Relaxed crystal structures

ScCrSi2S6 (P2/c), relaxed in PBE:
{"group": "P2/c", "cell": {"a": 7.645, "b": 10.514, "c": 6.055, "beta": 107.39}, "sites": [["Cr", "2e", 0, 0.921, 0.25], ["Sc", "2e", 0, 0.5906, 0.25], ["Si", "4g", 0.1523, 0.2442, 0.3082], ["S", "4g", 0.2203, 0.2373, 0.9872], ["S", "4g", 0.2095, 0.0705, 0.5097], ["S", "4g", 0.2267, 0.4173, 0.5012]]}

ScSiS3 (R-3), no spin, relaxed in PBE:
{"group": "R-3", "cell": {"a": 6.248, "c": 21.931}, "sites": [["Sc", "6c", 0, 0, 0.3335], ["Si", "6c", 0, 0, 0.0508], ["S", "18f", 0.336, 0.0003, 0.0738]]}

CrGeS3 (R-3), relaxed in PBE:
{"group": "R-3", "cell": {"a": 6.005, "c": 21.491}, "sites": [["Cr", "6c", 0, 0, 0.3334], ["Ge", "6c", 0, 0, 0.0542], ["S", "18f", 0.3707, 0.0004, 0.0722]]}

LiCrS2 (R-3m), relaxed in PBE:
{"group": "R-3m", "cell": {"a": 3.488, "c": 17.965}, "sites": [["Cr", "3a", 0, 0, 0], ["Li", "3b", 0, 0, 0.5], ["S", "6c", 0, 0, 0.259]]}

Li2AlCrS4 (P2/c), relaxed in PBE:
{"group": "P2/c", "cell": {"a": 6.036, "b": 6.99, "c": 6.032, "beta": 89.89}, "sites": [["Cr", "2e", 0, 0.1213, 0.25], ["Al", "2e", 0, 0.6238, 0.25], ["Li", "2f", 0.5, 0.1241, 0.25], ["Li", "2f", 0.5, 0.6225, 0.25], ["S", "4g", 0.2226, 0.126, 0.5832], ["S", "4g", 0.2234, 0.6272, 0.5838]]}

Li2AlCrS4 (P2/m), relaxed in PBE:
{"group": "P2/m", "cell": {"a": 6.03, "b": 3.483, "c": 6.06, "beta": 90.29}, "sites": [["Cr", "1a", 0, 0, 0], ["Al", "1f", 0, 0.5, 0.5], ["Li", "1d", 0.5, 0, 0], ["Li", "1h", 0.5, 0.5, 0.5], ["S", "2m", 0.2241, 0, 0.3326], ["S", "2n", 0.2219, 0.5, 0.8335]]}

Li2AlCrS4 (P-3m1), relaxed in PBE:
{"group": "P-3m1", "cell": {"a": 3.481, "c": 12.092}, "sites": [["Cr", "1a", 0, 0, 0], ["Al", "1b", 0, 0, 0.5], ["Li", "2c", 0, 0, 0.2484], ["S", "2d", "1/3", "2/3", 0.1112], ["S", "2d", "1/3", "2/3", 0.6126]]}

Li2AlCrS4 (R-3m), relaxed in PBE:
{"group": "R-3m", "cell": {"a": 3.484, "c": 36.224}, "sites": [["Cr", "3a", 0, 0, 0], ["Al", "3b", 0, 0, 0.5], ["Li", "6c", 0, 0, 0.0829], ["S", "6c", 0, 0, 0.3704], ["S", "6c", 0, 0, 0.2042]]}

LiBe3CrS5 (P3m1), relaxed in PBE:
{"group": "P3m1", "cell": {"a": 3.448, "c": 14.555}, "sites": [["Cr", "1a", 0, 0, 0], ["S", "1b", "1/3", "2/3", 0.0898], ["Be", "1b", "1/3", "2/3", 0.2349], ["S", "1a", 0, 0, 0.2825], ["Be", "1a", 0, 0, 0.4281], ["S", "1c", "2/3", "1/3", 0.476], ["Be", "1c", "2/3", "1/3", 0.6209], ["S", "1b", "1/3", "2/3", 0.6726], ["Li", "1a", 0, 0, 0.7935], ["S", "1c", "2/3", "1/3", 0.9062]]}
